Relaxed surfaces of Ba2Mg15Al2 (C2/m)

Miller indices refer to the conventional cell with roughly a = 11.8 Å, b = 10.4 Å, c = 7.9 Å, beta = 99.8°. A slab's termination, or an adsorbate's site, needn't be the most stable one. Unless it was free, the lattice is the bulk crystal's, which may come from another functional.

A (001) slab (8 Al, 8 Ba and 60 Mg atoms), relaxed in r2SCAN+rVV10:
76
Lattice="7.8869 0 0 2.0136 15.6448 0 0 0 31.3227" pbc="T T F"
Mg 9.487 15.273 8.018
Ba 2.355 2.073 9.148
Mg 6.408 2.145 9.166
Mg 2.864 6.089 9.219
Ba 3.374 9.897 9.166
Mg 7.366 9.858 9.206
Mg 3.93 13.855 9.159
Mg 8.87 12.717 9.524
Mg 6.901 15.008 9.547
Mg 7.897 4.973 9.584
Mg 5.889 7.186 9.571
Mg 5.014 4.418 10.639
Mg 5.992 12.195 10.654
Mg 0.062 0.049 11.112
Mg 1.029 7.843 11.073
Al 8.467 10.86 11.748
Mg 4.901 1.452 11.764
Al 7.446 3.056 11.784
Mg 2.055 4.66 11.79
Al 3.971 6.997 11.796
Mg 5.898 9.238 11.799
Mg 3.048 12.501 11.765
Al 4.993 14.817 11.755
Mg 6.958 6.118 12.497
Mg 7.969 13.946 12.479
Mg 1.981 1.736 12.947
Mg 2.984 9.561 12.938
Mg 6.961 1.231 14.014
Mg 2.101 6.742 14.019
Mg 7.967 9.055 14.021
Mg 3.124 14.565 14.014
Mg 4.022 0.058 14.425
Mg 0.56 3.97 14.443
Ba 4.624 4.072 14.367
Mg 5.015 7.87 14.445
Mg 1.58 11.799 14.421
Ba 5.64 11.892 14.365
Mg 7.458 6.561 15.66
Mg 8.476 14.391 15.663
Mg 5.474 1.337 16.879
Mg 2.011 5.249 16.898
Mg 6.467 9.153 16.902
Mg 3.032 13.081 16.878
Ba 1.41 1.234 16.956
Ba 2.407 9.06 16.957
Mg 6.96 4.076 17.308
Mg 4.923 6.386 17.309
Mg 7.967 11.896 17.302
Mg 5.946 14.209 17.303
Mg 4.053 3.57 18.376
Mg 5.063 11.391 18.385
Mg 7.965 7.006 18.844
Mg 8.977 14.834 18.826
Mg 3.979 0.647 19.533
Al 6.475 2.251 19.539
Mg 2.149 11.714 19.523
Al 4.076 13.955 19.527
Mg 1.133 3.855 19.559
Al 3.054 6.135 19.568
Mg 4.999 8.45 19.558
Al 7.467 10.092 19.575
Mg 5.972 5.258 20.211
Mg 7.018 13.108 20.25
Mg 1.02 0.889 20.684
Mg 2.055 8.757 20.669
Mg 6.024 0.334 21.739
Mg 1.146 5.944 21.776
Mg 7.064 8.235 21.798
Mg 2.158 13.766 21.752
Mg 8.568 11.094 22.117
Mg 5.183 14.862 22.104
Ba 3.679 3.234 22.175
Mg 7.513 3.162 22.156
Mg 4.118 7.097 22.163
Ba 4.674 11.055 22.156
Mg 6.447 5.678 23.305

A (001) slab (4 Al, 4 Ba and 30 Mg atoms), relaxed in r2SCAN+rVV10 with the first 13 atoms held:
38
Lattice="7.8869 0 0 -1.0068 7.8224 0 0 0 30.1006" pbc="T T F"
Mg 0.916 1.233 12.798
Mg 5.774 6.756 12.798
Ba 3.251 4.078 13.127
Mg 3.872 0.065 13.217
Mg 7.31 3.973 13.217
Mg 0.423 6.565 14.439
Mg 2.43 1.333 15.661
Mg 5.868 5.242 15.661
Ba 6.489 1.229 15.751
Mg 0.937 4.074 16.081
Mg 2.959 6.373 16.081
Mg 3.832 3.566 17.166
Mg -0.078 7.005 17.593
Mg 1.458 2.076 8
Ba 5.498 2.101 7.966
Mg 5.007 6.111 8
Mg -0.026 4.955 8.351
Mg 1.962 7.216 8.351
Mg 2.846 4.433 9.397
Mg 7.849 0.033 9.854
Mg 2.978 1.452 10.567
Al 0.42 3.072 10.569
Mg 5.82 4.683 10.567
Al 3.887 7.014 10.569
Mg 0.91 6.137 11.274
Mg 5.907 1.741 11.721
Mg 3.895 0.637 18.323
Al 1.407 2.258 18.337
Mg 6.745 3.878 18.323
Al 4.82 6.139 18.337
Mg 1.905 5.261 18.984
Mg 6.823 0.936 19.433
Mg 1.83 0.394 20.548
Mg 6.723 5.957 20.548
Mg 0.327 3.194 20.935
Mg 3.754 7.09 20.935
Ba 4.192 3.25 20.966
Mg 1.429 5.68 22.09

A (110) slab (8 Al, 8 Ba and 60 Mg atoms), relaxed in r2SCAN+rVV10:
76
Lattice="7.8869 0 0 -1.9067 15.613 0 0 0 31.3543" pbc="T T F"
Al 7.288 0.534 8.342
Ba 4.618 2.858 9.096
Mg 0.511 2.957 9.103
Ba 3.589 10.698 9.124
Mg 3.107 14.718 9.136
Mg 4.065 6.927 9.208
Mg -0.371 10.68 9.161
Mg 5.997 13.589 9.41
Mg 1.985 0.211 9.509
Mg 6.928 5.849 9.549
Mg 1.099 8.013 9.575
Mg 1.961 5.247 10.62
Mg 1.048 13.049 10.615
Mg 5.947 8.632 11.049
Mg 6.829 0.848 11.169
Mg 6.441 11.714 11.746
Mg 3.933 13.344 11.749
Al 3.923 0 11.784
Mg 2.092 2.268 11.777
Mg 7.402 3.898 11.799
Mg 4.857 5.49 11.787
Al 3.01 7.803 11.831
Mg 1.145 10.055 11.818
Mg 0.034 6.988 12.559
Mg -0.92 14.799 12.555
Mg 4.951 2.548 13.004
Mg 4.02 10.362 12.967
Mg 4.944 7.554 14.037
Mg 3.977 15.363 14.047
Mg 0.037 1.996 14.067
Mg -0.915 9.813 14.066
Ba 2.354 4.931 14.418
Ba 1.396 12.73 14.411
Mg 2.923 0.856 14.472
Mg 6.428 4.835 14.506
Mg 1.975 8.665 14.482
Mg 5.466 12.652 14.488
Al -0.462 7.383 15.669
Al -1.391 15.197 15.685
Mg 1.512 2.131 16.848
Ba 5.586 2.035 16.936
Mg 5.018 6.111 16.882
Ba 4.638 9.849 16.943
Mg 0.568 9.928 16.867
Mg 4.059 13.914 16.872
Mg 0.016 4.97 17.287
Mg 2.057 7.216 17.307
Mg -0.938 12.766 17.289
Mg 1.09 15.025 17.317
Mg 2.99 4.418 18.35
Mg 2.014 12.217 18.388
Mg -0.933 7.781 18.8
Mg -1.887 15.591 18.795
Mg 4.889 12.524 19.536
Al 3.024 14.776 19.524
Mg 3.084 1.476 19.567
Mg 0.539 3.069 19.555
Mg 5.849 4.698 19.577
Al 4.018 6.966 19.57
Mg 2.1 9.235 19.605
Mg -0.407 10.865 19.609
Mg 1.111 6.118 20.186
Mg 0.086 13.948 20.305
Mg 5.98 1.72 20.734
Mg 4.985 9.53 20.739
Mg 1.012 1.117 21.805
Mg 5.955 6.756 21.846
Mg 4.935 14.566 21.779
Mg 0.037 8.991 21.945
Mg 3.875 0.039 22.146
Mg 2.927 7.862 22.218
Ba 2.445 11.881 22.231
Mg 6.405 11.899 22.194
Mg -0.458 4.009 22.251
Ba 3.322 4.108 22.258
Al 0.652 6.433 23.012

A (010) slab (4 Al, 4 Ba and 30 Mg atoms), relaxed in r2SCAN+rVV10 with the first 16 atoms held:
38
Lattice="7.8645 0 0 1.9121 11.689 0 0 0 24.687" pbc="T T F"
Mg 2.881 1.145 10.506
Al 0.478 2.922 10.504
Mg 5.939 4.699 10.503
Mg 3.837 6.99 10.503
Al 1.434 8.767 10.504
Mg 6.895 10.544 10.506
Mg 0 0 10.932
Mg 2.94 4.106 11.578
Mg 6.836 7.583 11.578
Mg 1.465 1.804 13.109
Ba 5.575 1.916 13.109
Mg 7.893 4.677 13.109
Mg 4.888 5.844 13.109
Mg 1.884 7.012 13.109
Ba 4.202 9.773 13.109
Mg 8.312 9.885 13.109
Mg 3.932 0 7.803
Ba 3.317 3.996 7.867
Mg 7.45 4.015 7.915
Mg 2.326 7.674 7.915
Ba 6.46 7.693 7.867
Mg 0.958 1.184 8.108
Mg 8.819 10.505 8.108
Mg 5.911 1.725 9.307
Mg 3.866 9.964 9.307
Mg 0.956 5.844 10.102
Mg 3.014 4.02 14.837
Mg 6.763 7.669 14.837
Mg 0 0 15.299
Al 8.232 2.97 15.591
Al 1.545 8.719 15.591
Mg 5.991 4.753 15.711
Mg 3.785 6.936 15.711
Mg 2.778 1.114 15.811
Mg 6.999 10.575 15.811
Mg 0.956 5.844 16.102
Mg 5.725 1.859 16.549
Mg 4.051 9.83 16.549

A (22-1) slab (6 Al, 6 Ba and 45 Mg atoms), relaxed in r2SCAN+rVV10 with the first 24 atoms held:
57
Lattice="7.8869 0 0 -0.8999 16.6949 0 0 0 27.3061" pbc="T T F"
Mg 4.931 7.746 11.537
Mg 1.979 8.93 11.68
Mg 7.41 3.454 11.835
Mg 4.055 14.673 11.99
Mg 1.102 15.857 12.133
Mg 4.875 4.91 12.617
Mg 0.024 6.548 12.586
Mg 6.971 9.752 12.552
Mg 1.966 4.103 13.514
Mg 5.457 12.452 13.512
Ba 1.398 12.497 13.642
Ba 4.582 1.319 13.664
Al 2.99 6.908 13.653
Al 6.484 15.255 13.653
Mg 0.523 1.364 13.794
Mg 4.015 9.712 13.792
Mg 5.956 7.267 14.72
Mg 1.106 8.906 14.689
Mg 6.896 4.063 14.755
Mg 3.978 14.653 15.173
Mg 1.025 15.838 15.317
Mg 6.457 10.362 15.471
Mg 4.001 4.885 15.626
Mg 1.049 6.07 15.77
Mg 5.918 0.815 8.13
Mg 2.92 1.974 8.193
Mg -0.41 13.276 8.181
Mg 0.049 2.822 8.907
Mg 4.938 14.691 9.046
Mg 0.144 16.247 8.984
Mg 2.023 13.842 9.847
Mg 6.458 5.619 9.872
Ba 2.34 5.67 9.882
Ba 4.656 11.003 9.879
Al 3.964 0.013 10.112
Al -0.41 8.279 10.136
Mg 0.55 11.061 10.068
Mg 4.986 2.862 10.182
Mg 6.954 0.347 11.11
Mg 2.065 2.034 11.09
Mg 6.952 13.777 11.127
Mg 6.885 0.017 16.248
Mg 3.915 11.773 16.204
Mg 6.926 13.451 16.175
Mg 1.007 10.956 17.136
Mg 5.392 2.723 17.154
Al 6.387 5.502 17.183
Al 2.082 13.831 17.24
Ba 1.336 2.813 17.368
Ba 3.648 8.138 17.432
Mg 7.41 8.183 17.428
Mg 3.07 16.683 17.426
Mg 0.109 15.773 18.222
Mg 4.989 14.19 18.27
Mg 5.947 10.974 18.396
Mg 3.093 11.833 19.131
Mg 0.074 12.985 19.184
